Relaxed structures: Ia-3 Y2O3(110) on F-43m BN(110)

1 cell of Y2O3(110) on 8 of BN(110), with [1-11] along [1-1-2]; the film is strained by −3.5% and −3.5% in the plane and +3.3% along its normal. The learned potential PET-MAD placed the film on the substrate, for up to three pairs of terminations. DFT then relaxed up to 6 Å on each side of the interface, with the rest of the substrate held and the rest of the film rigid, and the same atoms of each slab alone.

The strained slab of Ia-3 Y2O3(110) alone (60 O and 40 Y atoms), relaxed in r2SCAN+rVV10:
100
Lattice="5.1061 7.2211 0 -5.1061 7.2211 0 0 0 32" pbc="T T F"
O 2.326 7.673 7.094
O -2.529 3.878 7.161
Y 1.149 12.737 7.249
O 1.853 4.131 7.275
O -4.887 7.459 7.297
Y 1.075 9.38 7.448
Y 1.146 2.176 7.512
Y 1.037 6.06 7.674
O -0.454 7.781 7.657
O -0.198 11.234 7.736
Y 3.664 7.768 8.841
O -0.229 2.45 9.127
O -3.111 5.885 9.176
O -2.631 9.199 9.152
Y -1.785 11.237 9.224
Y -1.823 3.973 9.271
O -0.256 5.487 9.446
O 2.465 6.024 9.406
O 2.025 9.289 9.422
Y -1.453 7.388 9.566
O -0.26 11.246 10.882
Y 1.01 1.972 10.973
O 4.636 7.441 10.958
Y -4.049 5.788 11.233
Y 1.084 5.803 11.226
O 0.043 7.755 11.164
O 2.092 3.842 11.272
O -2.504 4.134 11.449
Y 1.123 9.608 11.483
O -2.734 7.565 11.552
Y -1.49 11.414 12.876
O 0.142 2.285 13.008
O -0.335 5.578 12.993
O 2.393 6.103 13.034
Y -1.193 7.598 13.15
Y 3.994 7.599 13.149
O 2.395 9.096 13.266
O -0.338 9.616 13.308
O 0.136 12.909 13.291
Y -1.486 3.78 13.425
O 2.594 3.834 14.848
Y 1.119 5.591 14.812
O -2.724 7.635 14.76
O 2.097 11.355 15.018
Y 1.068 2.18 15.085
O 0.039 7.446 15.147
Y 1.067 9.401 15.083
O 4.648 7.745 15.32
O -0.247 3.944 15.407
Y -4.088 5.99 15.354
Y -1.483 7.798 16.742
O 1.999 5.892 16.876
O 2.474 9.187 16.859
O -0.258 9.705 16.9
Y -1.777 3.984 17.017
Y -1.855 11.202 17.019
O -0.258 12.699 17.134
O -2.637 6.003 17.174
O -3.111 9.293 17.161
Y 3.626 7.389 17.291
O -0.249 4.025 18.628
O -0.46 7.447 18.715
Y 1.021 9.2 18.677
O 0.035 0.526 18.886
Y -4.039 5.792 18.951
Y 1.069 5.79 18.951
O 2.097 11.056 19.017
Y 1.115 2.381 19.223
O 2.595 4.135 19.187
O 2.384 7.555 19.273
Y -1.468 4.193 20.615
O -2.707 6.106 20.748
O 0.125 9.519 20.725
O -0.353 12.807 20.708
Y -1.109 7.596 20.868
Y 3.905 7.613 20.888
O -2.711 9.096 21.005
O -0.322 2.395 21.051
O 0.167 5.688 21.057
Y -1.502 11 21.129
O 2.359 7.65 22.521
Y 1.106 12.843 22.515
O -2.531 3.851 22.554
O 2.118 4.132 22.793
Y 1.046 9.41 22.824
O 0.004 0.227 22.867
Y 1.062 2.158 22.916
O -0.518 7.743 23.046
O -0.247 11.191 23.12
Y 1.006 5.977 23.209
Y 3.531 7.885 24.414
O -0.378 2.507 24.468
O -3.124 5.924 24.534
Y -1.759 11.237 24.599
Y -1.894 3.986 24.657
O -2.54 9.26 24.699
O 1.926 9.378 24.837
O -0.353 5.568 24.858
O 2.67 5.976 24.903
Y -1.604 7.323 24.874

The interface (88 B, 88 N, 60 O and 40 Y atoms), relaxed in r2SCAN+rVV10:
276
Lattice="5.1061 7.2211 0 -5.1061 7.2211 0 0 0 46.08" pbc="T T F"
N -1.277 2.765 6.813
N 1.276 2.765 6.813
N -3.83 6.375 6.813
N -1.277 6.375 6.813
N 1.276 6.375 6.813
N 3.829 6.375 6.813
N -1.277 9.986 6.813
N 1.276 9.986 6.813
B 0 3.421 7.032
B -2.554 7.031 7.032
B -0.001 7.031 7.032
B 2.553 7.031 7.032
B -2.554 10.642 7.032
B -0.001 10.642 7.032
B 2.553 10.642 7.032
B -0.001 14.253 7.032
B -1.277 5.412 8.036
B 1.276 5.412 8.036
B -3.83 9.022 8.036
B -1.277 9.022 8.036
B 1.276 9.022 8.036
B 3.829 9.022 8.036
B -1.277 12.633 8.036
B 1.276 12.633 8.036
N 0 0.923 8.054
N -2.553 4.534 8.054
N 0 4.534 8.054
N 2.553 4.534 8.054
N -2.553 8.144 8.054
N 0 8.144 8.054
N 2.553 8.144 8.054
N 0 11.755 8.054
N -1.277 2.706 9.361
N 1.276 2.706 9.361
B 0 3.607 9.377
N -3.83 6.317 9.361
N -1.277 6.317 9.361
N 1.276 6.317 9.361
N 3.829 6.317 9.361
B -2.553 7.217 9.377
B 0 7.217 9.377
B 2.553 7.217 9.377
N -1.277 9.928 9.361
N 1.276 9.928 9.361
B -2.553 10.828 9.377
B 0 10.828 9.377
B 2.553 10.828 9.377
B 0 14.439 9.377
N 0 0.903 10.629
B -1.277 1.805 10.629
B 1.277 1.805 10.629
N -2.553 4.513 10.629
N 0 4.513 10.629
N 2.553 4.513 10.629
B -3.83 5.416 10.629
B -1.277 5.416 10.629
B 1.276 5.416 10.629
B 3.83 5.416 10.629
N -2.553 8.124 10.629
N 0 8.124 10.629
N 2.553 8.124 10.629
B -1.276 9.026 10.629
B 1.276 9.026 10.629
N 0 11.734 10.629
B 0 0 11.906
N -1.276 2.708 11.906
N 1.276 2.708 11.906
B -2.553 3.611 11.906
B 0 3.611 11.906
B 2.553 3.611 11.906
N -3.83 6.319 11.906
N -1.276 6.319 11.906
N 1.276 6.319 11.906
N 3.83 6.319 11.906
B -2.553 7.221 11.906
B 0 7.221 11.906
B 2.553 7.221 11.906
N -1.276 9.929 11.906
N 1.276 9.929 11.906
B 0 10.832 11.906
N 0 0.903 13.182
B -1.277 1.805 13.182
B 1.277 1.805 13.182
N -2.553 4.513 13.182
N 0 4.513 13.182
N 2.553 4.513 13.182
B -3.83 5.416 13.182
B -1.277 5.416 13.182
B 1.276 5.416 13.182
B 3.83 5.416 13.182
N -2.553 8.124 13.182
N 0 8.124 13.182
N 2.553 8.124 13.182
B -1.276 9.026 13.182
B 1.276 9.026 13.182
N 0 11.734 13.182
B 0 0 14.459
N -1.276 2.708 14.459
N 1.276 2.708 14.459
B -2.553 3.611 14.459
B 0 3.611 14.459
B 2.553 3.611 14.459
N -3.83 6.319 14.459
N -1.276 6.319 14.459
N 1.276 6.319 14.459
N 3.83 6.319 14.459
B -2.553 7.221 14.459
B 0 7.221 14.459
B 2.553 7.221 14.459
N -1.276 9.929 14.459
N 1.276 9.929 14.459
B 0 10.832 14.459
N 0 0.903 15.735
B -1.277 1.805 15.735
B 1.276 1.805 15.735
N -2.553 4.513 15.735
N 0 4.513 15.735
N 2.553 4.513 15.735
B -3.83 5.416 15.735
B -1.277 5.416 15.735
B 1.276 5.416 15.735
B 3.83 5.416 15.735
N -2.553 8.124 15.735
N 0 8.124 15.735
N 2.553 8.124 15.735
B -1.276 9.026 15.735
B 1.276 9.026 15.735
N 0 11.734 15.735
B -0.008 0.011 17.042
N -1.277 2.695 17.006
N 1.274 2.704 17.016
B -2.539 3.589 16.975
B -0.009 3.599 17.037
B 2.546 3.606 16.992
N -3.829 6.32 17.005
N -1.276 6.311 16.999
N 1.272 6.307 17.003
N 3.832 6.323 17.018
B -2.554 7.209 16.98
B 0.004 7.196 16.971
B 2.558 7.215 17.041
N -1.276 9.926 17.003
N 1.28 9.918 16.995
B 0.002 10.824 16.979
B 1.253 1.805 18.333
N -2.548 4.527 18.283
N -0.014 4.505 18.334
N 2.554 4.536 18.304
B -3.824 5.416 18.291
B -1.258 5.377 18.304
B 1.254 5.388 18.307
B 3.837 5.46 18.349
N -2.548 8.14 18.304
N 0.001 8.136 18.298
N 2.549 8.112 18.339
B -1.275 9.013 18.301
B 1.301 8.982 18.28
N 0 11.764 18.283
N 0.001 0.921 18.359
B 3.812 8.993 18.355
B -2.526 7.028 19.291
B -0.008 7.022 19.282
B 2.568 10.643 19.274
B -2.547 10.677 19.319
B -0.028 10.69 19.281
N -3.774 6.328 19.525
N 1.243 6.323 19.509
N -1.272 6.366 19.542
N -1.269 9.984 19.55
N 1.252 10.011 19.483
N -1.346 2.722 19.553
N 1.307 2.751 19.559
N 3.877 6.295 19.592
B -0.074 3.515 19.706
B 2.594 7.07 19.734
B 0.006 14.397 19.67
O 0.186 0.563 21.102
O -0.144 4.003 21.134
O 2.471 7.582 21.138
Y 1.011 9.219 21.595
Y 0.92 5.82 21.713
Y 0.994 12.98 21.748
Y 1.458 2.409 21.847
O -0.278 7.661 22.028
O 0.195 11.1 22.014
O 2.406 4.361 22.071
Y 3.792 7.827 23.013
O -2.569 5.711 23.231
O 2.347 9.501 23.32
Y -1.264 3.956 23.511
O -2.249 9.234 23.548
Y -1.294 11.25 23.619
O -0.218 13.287 23.626
O 0.088 2.184 23.651
O 0.203 5.542 23.885
Y -1.223 7.355 23.923
Y -3.823 5.559 25.234
O 2.934 7.47 25.281
O 2.416 4.158 25.399
O 0.096 10.894 25.415
Y -3.56 9.38 25.464
Y 1.689 9.36 25.484
O -2.147 4.049 25.572
O 0.077 7.891 25.649
O -2.707 7.365 25.686
Y 1.301 5.98 25.779
O 0.044 2.119 27.102
Y -1.219 11.385 27.154
O 0.256 13.142 27.191
O -0.241 5.621 27.36
Y -1.271 7.574 27.425
Y 3.836 7.574 27.427
O -2.299 9.53 27.489
Y -1.32 3.764 27.696
O 2.521 5.81 27.749
O 2.31 9.23 27.662
Y 1.285 1.956 29.084
O -2.596 7.271 29.242
O 0.135 7.789 29.201
O -0.34 11.083 29.218
Y 0.991 5.77 29.359
Y 0.913 12.995 29.361
O 0.13 3.751 29.516
O -2.596 4.277 29.476
O 4.763 7.683 29.503
Y 1.287 9.586 29.633
O 2.519 5.729 30.97
Y -1.317 7.775 31.019
O -2.798 9.529 31.057
O 2.803 9.229 31.228
Y -1.271 3.962 31.293
Y -1.27 11.185 31.293
O -0.241 5.919 31.359
O 0.256 12.841 31.529
Y 3.882 7.373 31.565
O 0.045 9.42 31.615
Y 1.278 5.562 32.952
O 0.055 3.652 33.11
O -2.673 4.177 33.07
O -2.196 7.469 33.084
Y -3.451 9.376 33.225
Y 1.574 9.378 33.226
O 0.057 0.658 33.343
O 2.429 7.36 33.385
O -2.203 11.287 33.367
Y -3.825 5.974 33.502
O 0.032 9.35 34.819
Y -1.212 4.164 34.897
O 0.263 5.913 34.928
Y -1.278 7.569 35.147
O -0.243 12.843 35.098
Y 3.853 7.58 35.153
O 2.812 9.531 35.209
O -2.811 9.223 35.419
Y -1.328 10.977 35.401
O -2.597 5.803 35.495
Y 1.322 9.177 36.815
O 2.514 7.266 36.931
O 0.127 0.58 36.968
O -0.317 3.85 36.962
Y 0.944 5.755 37.111
O 2.537 4.232 37.245
O -0.342 7.675 37.203
O 0.136 10.981 37.225
Y 0.991 13.017 37.165
Y 1.329 2.323 37.532
O -2.534 5.789 38.655
Y 3.807 7.835 38.709
O 2.32 9.562 38.718
Y -1.254 3.935 38.938
Y -1.197 11.183 38.864
Y -1.186 7.296 39.139
O -2.123 9.243 39.084
O -0.464 13.131 39.103
O 0.253 5.669 39.224
O -0.005 2.221 39.277

The strained slab of Ia-3 Y2O3(110) alone (60 O and 40 Y atoms), relaxed in r2SCAN+rVV10:
100
Lattice="5.1061 7.2211 0 -5.1061 7.2211 0 0 0 32" pbc="T T F"
O 0.374 0.558 7.102
Y 1.212 9.121 7.138
O -0.368 3.95 7.163
O 2.455 7.358 7.154
Y 0.912 5.779 7.35
O 0.281 11.055 7.303
Y -4.064 5.815 7.403
O 2.429 4.304 7.536
O -0.305 7.723 7.466
Y 1.238 2.462 7.597
Y 3.82 7.778 8.797
O -2.55 5.762 8.877
O 2.297 9.536 8.96
O -2.292 9.243 9.138
Y -1.233 11.171 9.087
Y -1.256 3.983 9.18
O -0.179 13.149 9.203
O 0.064 2.231 9.483
O 0.27 5.642 9.451
Y -1.197 7.414 9.488
O 2.49 4.196 10.946
Y -3.802 5.572 10.872
O 2.977 7.481 10.943
O 0.101 10.891 10.995
Y -3.494 9.412 11.117
Y 1.698 9.388 11.132
O 0.102 7.9 11.247
O -2.175 4.095 11.27
O -2.652 7.38 11.289
Y 1.343 5.99 11.388
O 0.084 2.131 12.725
Y -1.179 11.397 12.777
O 0.296 13.154 12.814
O -0.201 5.633 12.983
Y -1.231 7.586 13.048
Y 3.877 7.586 13.05
O -2.259 9.542 13.113
Y -1.28 3.776 13.32
O 2.35 9.242 13.285
O 2.561 5.822 13.372
Y 1.325 1.968 14.707
O 0.176 7.801 14.825
O -0.3 11.095 14.841
O -2.556 7.283 14.865
Y 1.031 5.782 14.982
Y 0.953 13.006 14.984
O -0.303 0.474 15.127
O 0.171 3.763 15.14
O -2.556 4.289 15.099
Y 1.328 9.598 15.256
O 2.559 5.741 16.593
Y -1.276 7.787 16.643
O -2.758 9.541 16.68
Y -1.231 3.974 16.916
O 2.843 9.24 16.851
Y -1.229 11.197 16.916
O -0.2 5.931 16.982
Y 3.923 7.385 17.189
O 0.086 9.432 17.238
O 0.297 12.853 17.152
Y 1.318 5.573 18.576
O 0.095 3.664 18.733
O -2.633 4.189 18.693
O -2.155 7.481 18.707
Y -3.41 9.388 18.849
Y 1.615 9.389 18.849
O 0.097 0.67 18.966
O 2.47 7.371 19.008
O -2.162 11.299 18.991
Y -3.784 5.986 19.125
O 0.072 9.362 20.443
Y -1.172 4.176 20.52
O 0.303 5.925 20.551
O -0.202 12.855 20.722
Y -1.238 7.581 20.77
Y 3.893 7.592 20.776
O 2.853 9.543 20.832
O -2.771 9.235 21.042
Y -1.287 10.989 21.024
O -2.557 5.815 21.119
Y 1.362 9.189 22.439
O 0.168 0.592 22.591
O -0.276 3.862 22.585
O 2.554 7.277 22.554
Y 0.984 5.767 22.734
Y -4.075 5.808 22.788
O -0.301 7.687 22.826
O 0.177 10.993 22.848
O 2.578 4.244 22.869
Y 1.369 2.335 23.155
O -2.494 5.801 24.279
Y 3.847 7.847 24.333
O 2.36 9.574 24.342
Y -1.156 11.195 24.487
Y -1.214 3.947 24.561
O -2.083 9.255 24.707
O -0.424 13.143 24.726
O 0.293 5.681 24.847
Y -1.145 7.308 24.762
O 0.035 2.233 24.901
